Relaxed structures from a DFT study of interstitial H at the coherent twin boundary on (111) in CdTe (F-43m)

They can include metastable forms and reference structures, such as a clean host or a free molecule. Learned potentials proposed many of the starting structures, and made any amorphous part.

A guest at one site (Cd120HTe120, charge +1), relaxed in r2SCAN:
241
Lattice="13.9106 -8.0313 0 0 16.0625 0 0 0 37.8799" pbc="T T T"
H 0 -0.001 1.586
Te 6.954 -4.012 2.829
Te 11.572 -4.002 2.821
Te 4.658 0.014 2.821
Te 9.275 0.002 2.822
Te 2.34 4.029 2.821
Te 6.958 4.019 2.829
Te 11.593 3.993 2.821
Te 0.001 8.031 2.829
Te 4.637 8.033 2.822
Te 9.254 8.046 2.821
Te 2.319 12.025 2.821
Te 0 0.001 3.26
Cd 9.261 -5.344 3.805
Cd 6.972 -1.34 3.791
Cd 11.589 -1.321 3.791
Cd 4.651 2.687 3.805
Cd 9.263 2.667 3.791
Cd 2.324 6.71 3.791
Cd 6.94 6.691 3.791
Cd 0.001 10.695 3.805
Cd 4.649 10.699 3.791
Cd 2.489 -1.435 3.867
Cd 0.001 2.874 3.865
Cd 11.423 6.596 3.867
Te 9.267 -5.349 6.629
Te 6.955 -1.337 6.621
Te 11.593 -1.338 6.621
Te 4.645 2.683 6.628
Te 9.275 2.679 6.621
Te 2.319 6.693 6.621
Te 6.956 6.695 6.621
Te 0.001 10.702 6.629
Te 4.637 10.71 6.621
Te 2.33 -1.343 6.673
Te 0.001 2.691 6.672
Te 11.582 6.688 6.673
Cd 11.574 -6.68 7.603
Cd 4.662 -2.69 7.613
Cd 9.274 -2.668 7.588
Cd 6.963 1.337 7.588
Cd 11.587 1.336 7.588
Cd 2.339 1.351 7.603
Cd 9.25 5.342 7.613
Cd 0.001 5.383 7.613
Cd 4.638 5.363 7.588
Cd 2.325 9.367 7.588
Cd 6.949 9.368 7.588
Cd 0.001 13.365 7.603
Te 11.592 -6.691 10.432
Te 4.643 -2.68 10.439
Te 9.276 -2.676 10.421
Te 2.32 1.34 10.432
Te 6.955 1.338 10.421
Te 11.592 1.341 10.421
Te 0.001 5.362 10.439
Te 4.636 5.355 10.421
Te 9.268 5.352 10.439
Te 2.32 9.372 10.421
Te 6.957 9.369 10.421
Te 0.001 13.386 10.432
Cd 9.271 -5.351 11.379
Cd 2.322 -1.339 11.381
Cd 6.963 -1.336 11.382
Cd 11.588 -1.333 11.382
Cd 0.001 2.681 11.38
Cd 4.641 2.68 11.378
Cd 9.272 2.671 11.382
Cd 2.324 6.699 11.382
Cd 6.949 6.696 11.382
Cd 11.59 6.692 11.38
Cd 0.001 10.705 11.378
Cd 4.639 10.703 11.382
Te 9.273 -5.352 14.208
Te 2.319 -1.337 14.21
Te 6.958 -1.336 14.211
Te 11.591 -1.336 14.211
Te 0.001 2.678 14.21
Te 4.639 2.679 14.208
Te 9.274 2.676 14.211
Te 2.321 6.695 14.211
Te 6.954 6.695 14.211
Te 11.593 6.694 14.21
Te 0.001 10.708 14.208
Te 4.638 10.708 14.211
Cd 6.955 -4.014 15.156
Cd 11.592 -4.014 15.155
Cd 0.001 0.001 15.157
Cd 4.638 0.002 15.155
Cd 9.274 0.001 15.162
Cd 2.32 4.017 15.156
Cd 6.957 4.017 15.156
Cd 11.593 4.016 15.155
Cd 0.001 8.032 15.156
Cd 4.638 8.032 15.162
Cd 9.274 8.033 15.155
Cd 2.319 12.047 15.155
Te 6.956 -4.013 17.99
Te 11.593 -4.014 17.989
Te 0.001 0.002 17.991
Te 4.638 0.002 17.989
Te 9.275 0.002 17.995
Te 2.32 4.017 17.989
Te 6.957 4.018 17.99
Te 11.594 4.018 17.989
Te 0.001 8.033 17.99
Te 4.638 8.033 17.994
Te 9.275 8.034 17.989
Te 2.319 12.049 17.989
Cd 11.593 -6.691 18.933
Cd 4.637 -2.675 18.932
Cd 9.274 -2.676 18.934
Cd 2.319 1.341 18.933
Cd 6.955 1.341 18.934
Cd 11.594 1.341 18.934
Cd 0.001 5.356 18.932
Cd 4.638 5.355 18.934
Cd 9.275 5.356 18.932
Cd 2.318 9.372 18.934
Cd 6.957 9.373 18.934
Cd 0.001 13.387 18.933
Te 11.593 -6.69 21.771
Te 4.637 -2.674 21.77
Te 9.274 -2.676 21.771
Te 2.32 1.341 21.771
Te 6.956 1.342 21.771
Te 11.594 1.341 21.771
Te 0.001 5.356 21.77
Te 4.639 5.356 21.771
Te 9.276 5.357 21.77
Te 2.318 9.372 21.771
Te 6.957 9.373 21.771
Te 0.001 13.388 21.771
Cd 9.275 -5.352 22.712
Cd 2.319 -1.336 22.709
Cd 6.956 -1.336 22.707
Cd 11.593 -1.337 22.707
Cd 0.001 2.679 22.709
Cd 4.637 2.679 22.712
Cd 9.276 2.68 22.707
Cd 2.32 6.694 22.708
Cd 6.957 6.696 22.707
Cd 11.594 6.695 22.709
Cd 0.001 10.711 22.711
Cd 4.637 10.711 22.707
Te 6.956 -1.334 25.549
Te 11.592 -1.337 25.549
Te 9.277 2.68 25.549
Te 2.32 6.694 25.549
Te 6.957 6.697 25.549
Te 4.636 10.711 25.549
Te 9.275 -5.351 25.553
Te 2.319 -1.335 25.551
Te 0.001 2.679 25.551
Te 4.638 2.68 25.553
Te 11.594 6.696 25.551
Te 0.001 10.711 25.553
Cd 6.954 -4.011 26.485
Cd 11.594 -4.013 26.491
Cd 0.001 0.003 26.492
Cd 4.637 0.002 26.491
Cd 9.275 0.003 26.487
Cd 2.318 4.018 26.491
Cd 6.959 4.02 26.485
Cd 11.593 4.02 26.491
Cd 0.001 8.032 26.485
Cd 4.638 8.034 26.487
Cd 9.275 8.033 26.491
Cd 2.32 12.051 26.491
Te 6.95 -4.009 29.335
Te 11.596 -4.013 29.342
Te 0.002 0.003 29.344
Te 4.637 0.001 29.342
Te 9.275 0.003 29.338
Te 2.318 4.018 29.342
Te 6.963 4.022 29.335
Te 11.593 4.02 29.342
Te 0.001 8.026 29.335
Te 4.638 8.034 29.338
Te 9.276 8.032 29.342
Te 2.321 12.051 29.342
Cd 9.27 -5.348 30.255
Cd 2.319 -1.335 30.277
Cd 6.958 -1.334 30.274
Cd 11.591 -1.335 30.273
Cd 0.001 2.679 30.278
Cd 4.644 2.683 30.255
Cd 9.276 2.677 30.273
Cd 2.322 6.696 30.273
Cd 6.955 6.697 30.273
Cd 11.595 6.696 30.277
Cd 0.001 10.704 30.255
Cd 4.638 10.709 30.273
Te 9.25 -5.337 33.104
Te 2.316 -1.334 33.131
Te 6.958 -1.333 33.122
Te 11.59 -1.337 33.121
Te 0.001 2.675 33.131
Te 4.664 2.694 33.104
Te 9.278 2.677 33.121
Te 2.323 6.695 33.121
Te 6.956 6.699 33.121
Te 11.598 6.698 33.131
Te 0.001 10.682 33.105
Te 4.636 10.708 33.121
Cd 11.558 -6.669 34.017
Cd 4.642 -2.677 34.041
Cd 2.356 1.362 34.016
Cd 0.002 5.361 34.041
Cd 9.272 5.355 34.041
Cd 0.001 13.347 34.016
Cd 9.274 -2.668 34.063
Cd 6.963 1.339 34.063
Cd 11.589 1.337 34.063
Cd 4.639 5.363 34.063
Cd 2.324 9.368 34.063
Cd 6.951 9.371 34.063
Te 11.526 -6.651 36.889
Te 4.662 -2.689 36.895
Te 9.276 -2.673 36.911
Te 6.958 1.339 36.911
Te 11.592 1.341 36.911
Te 2.388 1.38 36.889
Te 9.251 5.343 36.894
Te 0.002 5.385 36.894
Te 4.637 5.358 36.911
Te 2.322 9.373 36.911
Te 6.956 9.37 36.911
Te 0.002 13.31 36.889
Cd 0.002 0.003 37.124
Cd 6.975 -4.024 37.873
Cd 11.613 -3.959 37.862
Cd 4.676 -0.041 37.862
Cd 9.275 0.002 37.863
Cd 6.938 4.007 37.873
Cd 11.538 4.008 37.862
Cd 2.301 4.072 37.862
Cd 4.638 8.034 37.862
Cd 9.238 7.99 37.862
Cd 0.001 8.055 37.873
Cd 2.376 12.039 37.862

A guest at one site (Cd120HTe120, charge +1), relaxed in r2SCAN:
241
Lattice="13.9106 -8.0313 0 0 16.0625 0 0 0 37.8799" pbc="T T T"
Te 6.956 -4.015 2.828
Te 11.593 -4.015 2.828
Te 0.001 0.001 2.828
Te 4.637 0.001 2.828
Te 9.275 0 2.825
Te 2.319 4.017 2.828
Te 6.956 4.017 2.827
Te 11.593 4.017 2.828
Te 0 8.033 2.828
Te 4.637 8.033 2.825
Te 9.275 8.033 2.828
Te 2.319 12.048 2.828
Cd 9.275 -5.353 3.765
Cd 2.319 -1.337 3.765
Cd 6.956 -1.338 3.763
Cd 11.593 -1.337 3.764
Cd 0.001 2.678 3.765
Cd 4.638 2.678 3.765
Cd 9.275 2.677 3.761
Cd 2.319 6.694 3.763
Cd 6.955 6.695 3.761
Cd 11.594 6.694 3.766
Cd 0.001 10.71 3.765
Cd 4.638 10.709 3.764
Te 9.273 -5.354 6.609
Te 2.317 -1.338 6.61
Te 6.955 -1.339 6.606
Te 11.59 -1.338 6.608
Te -0.001 2.677 6.61
Te 4.636 2.677 6.609
Te 9.273 2.674 6.605
Te 2.317 6.694 6.606
Te 6.952 6.695 6.605
Te 11.591 6.693 6.61
Te -0.001 10.708 6.609
Te 4.636 10.707 6.608
Cd 11.591 -6.692 7.547
Cd 4.637 -2.678 7.542
Cd 9.273 -2.677 7.547
Cd 2.318 1.339 7.546
Cd 6.955 1.337 7.543
Cd 11.592 1.339 7.547
Cd -0.001 5.356 7.542
Cd 4.635 5.356 7.543
Cd 9.269 5.352 7.535
Cd 2.318 9.37 7.547
Cd 6.955 9.37 7.547
Cd -0.001 13.385 7.547
Te 11.589 -6.693 10.402
Te 9.272 -2.677 10.4
Te 13.908 -2.671 10.395
Te 2.316 1.338 10.402
Te 6.955 1.334 10.396
Te 11.589 1.338 10.4
Te 9.259 5.346 10.388
Te 4.632 5.358 10.396
Te 13.908 5.353 10.402
Te 2.317 9.37 10.4
Te 6.953 9.369 10.4
Te 4.64 13.382 10.395
Cd 9.269 -5.353 11.331
Cd 13.908 -5.346 11.319
Cd 6.954 -1.341 11.335
Cd 11.589 -1.338 11.333
Cd 4.639 2.679 11.313
Cd 9.27 2.674 11.332
Cd 13.908 2.674 11.331
Cd 2.315 6.694 11.334
Cd 6.95 6.693 11.332
Cd 11.575 6.684 11.303
Cd 4.635 10.707 11.333
Cd 2.323 14.719 11.319
Te 9.264 -5.349 14.182
Te 13.908 -5.329 14.178
Te 6.954 -1.342 14.185
Te 11.591 -1.339 14.182
Te 4.658 2.69 14.169
Te 9.27 2.672 14.181
Te 2.315 6.695 14.185
Te 6.949 6.692 14.181
Te 11.552 6.67 14.159
Te -0.001 10.699 14.182
Te 4.636 10.708 14.182
Te 2.338 14.71 14.178
Cd 13.9 8.026 14.918
Cd 11.571 -4.01 15.121
Cd 4.645 0.025 15.084
Cd 9.273 -0.002 15.12
Cd 13.905 -0.007 15.131
Cd 2.344 4.011 15.084
Cd 6.973 4.026 15.137
Cd 11.593 3.993 15.118
Cd 4.634 8.032 15.12
Cd 9.253 8.044 15.118
Cd 2.312 12.026 15.121
Cd 6.946 12.047 15.132
Te 13.564 7.832 17.833
Te 6.959 -4.01 17.976
Te 11.595 -3.995 17.971
Te 4.699 -0.037 17.952
Te 9.294 -0.014 17.966
Te 6.943 4.009 17.98
Te 11.555 3.986 17.968
Te 2.317 4.09 17.952
Te 0.005 8.033 17.976
Te 9.228 8.015 17.968
Te 4.634 8.057 17.966
Te 2.337 12.04 17.971
H 1.02 0.589 18.392
Cd 9.267 -2.674 18.945
Cd 7.015 1.335 18.935
Cd 11.596 1.315 18.945
Cd 9.254 5.344 18.95
Cd 4.663 5.409 18.935
Cd 2.317 9.364 18.945
Cd 6.935 9.386 18.944
Cd 13.885 -2.651 18.976
Cd 13.9 5.162 19
Cd 11.42 9.459 19
Cd 4.646 13.352 18.976
Cd 2.921 1.688 19.183
Te 11.595 -6.691 21.799
Te 4.666 -2.685 21.792
Te 9.284 -2.676 21.776
Te 6.955 1.343 21.771
Te 11.594 1.347 21.776
Te 0.007 5.385 21.792
Te 4.64 5.353 21.771
Te 9.27 5.353 21.777
Te 2.324 9.379 21.776
Te 6.963 9.369 21.775
Te 0.003 13.388 21.799
Te 2.322 1.341 21.858
Cd 9.266 -5.345 22.749
Cd 13.886 -5.302 22.746
Cd 6.981 -1.326 22.744
Cd 11.584 -1.321 22.745
Cd 9.275 2.677 22.737
Cd 2.341 6.71 22.743
Cd 6.955 6.695 22.737
Cd 11.576 6.684 22.743
Cd 0.003 10.698 22.749
Cd 4.647 10.694 22.745
Cd 2.35 14.678 22.746
Cd 4.671 2.698 22.788
Te 9.279 -5.35 25.573
Te 2.324 -1.334 25.569
Te 6.964 -1.335 25.569
Te 11.597 -1.333 25.571
Te 0.006 2.68 25.569
Te 4.65 2.685 25.599
Te 9.279 2.679 25.565
Te 2.326 6.699 25.569
Te 6.959 6.697 25.565
Te 11.594 6.695 25.567
Te 0.006 10.712 25.573
Te 4.643 10.711 25.571
Cd 6.96 -4.012 26.529
Cd 11.596 -4.009 26.529
Cd 0.001 0.001 26.526
Cd 4.647 -0.003 26.531
Cd 9.28 0.005 26.533
Cd 2.32 4.027 26.531
Cd 6.975 4.028 26.539
Cd 11.595 4.016 26.527
Cd 0.005 8.034 26.529
Cd 4.644 8.035 26.533
Cd 9.275 8.034 26.527
Cd 2.325 12.049 26.529
Te 6.96 -4.011 29.363
Te 11.597 -4.012 29.362
Te 0.005 0.004 29.359
Te 4.642 0.002 29.364
Te 9.279 0.004 29.365
Te 2.322 4.02 29.364
Te 6.963 4.021 29.37
Te 11.597 4.019 29.361
Te 0.005 8.034 29.362
Te 4.642 8.035 29.365
Te 9.279 8.035 29.36
Te 2.323 12.051 29.362
Cd 9.278 -5.351 30.311
Cd 2.322 -1.335 30.313
Cd 6.961 -1.335 30.315
Cd 11.598 -1.335 30.314
Cd 0.004 2.68 30.313
Cd 4.642 2.681 30.311
Cd 9.282 2.681 30.317
Cd 2.323 6.697 30.315
Cd 6.962 6.699 30.317
Cd 11.597 6.696 30.311
Cd 0.005 10.712 30.312
Cd 4.642 10.712 30.314
Te 9.278 -5.351 33.143
Te 2.322 -1.335 33.145
Te 6.959 -1.335 33.146
Te 11.596 -1.336 33.145
Te 0.004 2.68 33.145
Te 4.641 2.68 33.144
Te 9.279 2.68 33.148
Te 2.322 6.696 33.146
Te 6.96 6.697 33.148
Te 11.596 6.696 33.143
Te 0.004 10.712 33.143
Te 4.641 10.712 33.145
Cd 11.596 -6.69 34.09
Cd 4.64 -2.674 34.09
Cd 9.278 -2.675 34.09
Cd 2.323 1.342 34.09
Cd 6.959 1.342 34.09
Cd 11.597 1.341 34.091
Cd 0.004 5.357 34.09
Cd 4.641 5.357 34.09
Cd 9.279 5.358 34.091
Cd 2.322 9.374 34.09
Cd 6.959 9.374 34.091
Cd 0.003 13.388 34.09
Te 11.595 -6.69 36.926
Te 4.639 -2.675 36.927
Te 9.277 -2.676 36.926
Te 2.321 1.341 36.926
Te 6.957 1.341 36.926
Te 11.595 1.341 36.927
Te 0.003 5.356 36.927
Te 4.639 5.356 36.926
Te 9.277 5.357 36.927
Te 2.32 9.373 36.926
Te 6.958 9.372 36.927
Te 0.003 13.388 36.926
Cd 6.958 -4.013 37.867
Cd 11.595 -4.014 37.868
Cd 0.002 0.002 37.867
Cd 4.639 0.002 37.868
Cd 9.276 0.002 37.865
Cd 2.321 4.018 37.868
Cd 6.958 4.018 37.867
Cd 11.595 4.018 37.868
Cd 0.003 8.033 37.867
Cd 4.639 8.034 37.865
Cd 9.277 8.034 37.868
Cd 2.321 12.049 37.868

A guest at one site (Cd120HTe120, charge +1), relaxed in r2SCAN:
241
Lattice="13.9106 -8.0313 0 0 16.0625 0 0 0 37.8799" pbc="T T T"
Te 0.001 15.662 2.68
Te 6.959 -4.01 2.822
Te 11.528 -3.979 2.797
Te 4.653 0.012 2.817
Te 9.251 0.01 2.812
Te 6.954 4.021 2.822
Te 11.586 3.967 2.814
Te 2.384 4.052 2.797
Te 0.001 8.018 2.827
Te 4.661 8.042 2.812
Te 9.26 8.043 2.817
Te 2.327 11.999 2.814
H 0.001 1.176 3.241
Cd 6.962 -1.343 3.791
Cd 11.559 -1.289 3.781
Cd 4.673 2.668 3.822
Cd 9.251 2.668 3.79
Cd 11.431 6.587 3.846
Cd 2.354 6.742 3.781
Cd 6.951 6.688 3.791
Cd 0.001 10.686 3.796
Cd 4.662 10.7 3.79
Cd 9.24 10.699 3.822
Cd 2.482 14.618 3.846
Cd 0.001 3.375 4.028
Te 9.253 -5.332 6.638
Te 2.319 -1.336 6.644
Te 6.952 -1.33 6.622
Te 11.597 -1.337 6.616
Te 4.66 2.699 6.638
Te 9.28 2.683 6.621
Te 2.316 6.694 6.616
Te 6.961 6.702 6.622
Te 11.594 6.696 6.644
Te 0.001 10.704 6.623
Te 4.633 10.714 6.621
Te 0.001 2.68 6.701
Cd 4.649 -2.68 7.6
Cd 9.272 -2.648 7.595
Cd 2.376 1.343 7.596
Cd 6.974 1.34 7.595
Cd 11.591 1.339 7.586
Cd 0.001 5.393 7.639
Cd 4.641 5.383 7.595
Cd 9.264 5.352 7.6
Cd 2.322 9.37 7.586
Cd 6.939 9.372 7.595
Cd 11.537 9.374 7.596
Cd 0.001 13.367 7.594
Te 11.594 -6.687 10.424
Te 4.641 -2.672 10.429
Te 9.276 -2.67 10.425
Te 2.319 1.344 10.424
Te 6.957 1.344 10.426
Te 11.592 1.347 10.419
Te 4.637 5.362 10.425
Te 9.272 5.359 10.429
Te 2.321 9.378 10.419
Te 6.956 9.375 10.426
Te 0.001 13.391 10.423
Te 0.001 5.372 10.455
Cd 9.273 -5.347 11.379
Cd 2.321 -1.336 11.379
Cd 6.958 -1.332 11.383
Cd 11.582 -1.322 11.39
Cd 0.001 2.685 11.38
Cd 4.639 2.684 11.379
Cd 9.275 2.681 11.381
Cd 2.33 6.71 11.39
Cd 6.954 6.699 11.383
Cd 11.592 6.696 11.379
Cd 0.001 10.711 11.377
Cd 4.638 10.712 11.381
Te 9.275 -5.349 14.207
Te 2.319 -1.333 14.207
Te 6.957 -1.333 14.211
Te 11.591 -1.331 14.216
Te 0.001 2.681 14.208
Te 4.638 2.682 14.207
Te 9.275 2.682 14.209
Te 2.321 6.7 14.216
Te 6.956 6.698 14.211
Te 11.593 6.698 14.207
Te 0.001 10.714 14.206
Te 4.638 10.713 14.209
Cd 6.956 -4.011 15.158
Cd 11.593 -4.011 15.158
Cd 0.001 0.004 15.158
Cd 4.638 0.005 15.158
Cd 9.272 0.007 15.164
Cd 2.32 4.02 15.158
Cd 6.956 4.02 15.158
Cd 11.593 4.02 15.157
Cd 0.001 8.039 15.161
Cd 4.64 8.038 15.164
Cd 9.275 8.036 15.158
Cd 2.319 12.052 15.157
Te 6.957 -4.012 17.99
Te 11.593 -4.012 17.99
Te 0.001 0.004 17.99
Te 4.637 0.004 17.99
Te 9.274 0.004 17.995
Te 2.319 4.019 17.99
Te 6.956 4.019 17.99
Te 11.593 4.02 17.99
Te 0.001 8.036 17.993
Te 4.639 8.036 17.995
Te 9.275 8.035 17.99
Te 2.319 12.051 17.99
Cd 11.593 -6.689 18.936
Cd 4.638 -2.673 18.935
Cd 9.275 -2.674 18.936
Cd 2.319 1.342 18.936
Cd 6.955 1.343 18.937
Cd 11.593 1.343 18.937
Cd 0.001 5.358 18.936
Cd 4.638 5.357 18.936
Cd 9.275 5.358 18.935
Cd 2.319 9.375 18.937
Cd 6.958 9.374 18.937
Cd 0.001 13.389 18.936
Te 11.593 -6.69 21.772
Te 4.637 -2.675 21.771
Te 9.274 -2.675 21.772
Te 2.319 1.341 21.772
Te 6.956 1.341 21.773
Te 11.593 1.341 21.773
Te 0.001 5.356 21.772
Te 4.638 5.356 21.772
Te 9.275 5.357 21.771
Te 2.319 9.373 21.773
Te 6.957 9.372 21.773
Te 0.001 13.388 21.772
Cd 9.275 -5.352 22.714
Cd 2.319 -1.336 22.713
Cd 6.956 -1.337 22.713
Cd 11.593 -1.337 22.712
Cd 0.001 2.679 22.713
Cd 4.637 2.679 22.714
Cd 9.274 2.68 22.713
Cd 2.32 6.695 22.712
Cd 6.956 6.695 22.713
Cd 11.593 6.695 22.713
Cd 0.001 10.711 22.714
Cd 4.638 10.711 22.713
Te 9.274 -5.354 25.554
Te 2.319 -1.337 25.553
Te 6.956 -1.338 25.553
Te 11.592 -1.338 25.552
Te 0.001 2.677 25.553
Te 4.638 2.678 25.554
Te 9.274 2.678 25.553
Te 2.32 6.693 25.552
Te 6.956 6.694 25.553
Te 11.593 6.694 25.553
Te 0.001 10.709 25.554
Te 4.638 10.709 25.553
Cd 6.956 -4.015 26.494
Cd 11.593 -4.015 26.494
Cd 0.001 0.001 26.496
Cd 4.637 0 26.495
Cd 9.274 0.001 26.493
Cd 2.319 4.016 26.494
Cd 6.956 4.017 26.494
Cd 11.592 4.017 26.494
Cd 0.001 8.03 26.49
Cd 4.638 8.032 26.493
Cd 9.274 8.032 26.495
Cd 2.32 12.048 26.494
Te 6.955 -4.015 29.343
Te 11.593 -4.017 29.344
Te 0.001 -0.001 29.346
Te 4.638 -0.001 29.344
Te 9.274 0 29.343
Te 2.319 4.014 29.344
Te 6.957 4.016 29.343
Te 11.592 4.016 29.344
Te 0.001 8.026 29.34
Te 4.639 8.032 29.343
Te 9.274 8.03 29.344
Te 2.32 12.047 29.344
Cd 9.273 -5.354 30.273
Cd 2.32 -1.339 30.279
Cd 6.957 -1.339 30.279
Cd 11.591 -1.339 30.274
Cd 0.001 2.676 30.278
Cd 4.639 2.677 30.273
Cd 9.275 2.677 30.279
Cd 2.321 6.692 30.274
Cd 6.956 6.692 30.279
Cd 11.592 6.692 30.279
Cd 0.001 10.703 30.266
Cd 4.638 10.708 30.279
Te 9.269 -5.353 33.121
Te 2.32 -1.341 33.128
Te 6.956 -1.339 33.126
Te 11.588 -1.341 33.122
Te 0.001 2.675 33.127
Te 4.643 2.678 33.121
Te 9.275 2.675 33.126
Te 2.324 6.691 33.122
Te 6.956 6.692 33.126
Te 11.592 6.691 33.128
Te 0.001 10.692 33.113
Te 4.637 10.707 33.126
Cd 11.586 -6.69 34.044
Cd 2.327 1.341 34.044
Cd 0.001 5.358 34.039
Cd 0.001 13.367 34.029
Cd 4.64 -2.68 34.056
Cd 9.273 -2.678 34.059
Cd 6.957 1.337 34.059
Cd 11.592 1.335 34.057
Cd 4.64 5.353 34.06
Cd 9.272 5.351 34.056
Cd 2.321 9.366 34.057
Cd 6.955 9.368 34.059
Te 4.646 -2.683 36.909
Te 9.272 -2.679 36.911
Te 2.342 1.348 36.904
Te 6.956 1.337 36.908
Te 11.59 1.332 36.907
Te 9.266 5.349 36.909
Te 0.001 5.379 36.895
Te 4.641 5.352 36.911
Te 2.322 9.364 36.907
Te 6.956 9.368 36.909
Te 11.571 9.379 36.904
Te 0.001 13.339 36.885
Cd 0.001 16.051 37.645
Cd 11.61 -3.995 37.81
Cd 4.653 -0.015 37.847
Cd 9.273 -0.002 37.846
Cd 2.302 4.036 37.81
Cd 11.573 4.004 37.844
Cd 4.639 8.029 37.847
Cd 9.26 8.016 37.847
Cd 2.34 12.036 37.844
Cd 6.952 4.008 37.857
Cd 0.001 8.052 37.864
Cd 6.96 12.039 37.857
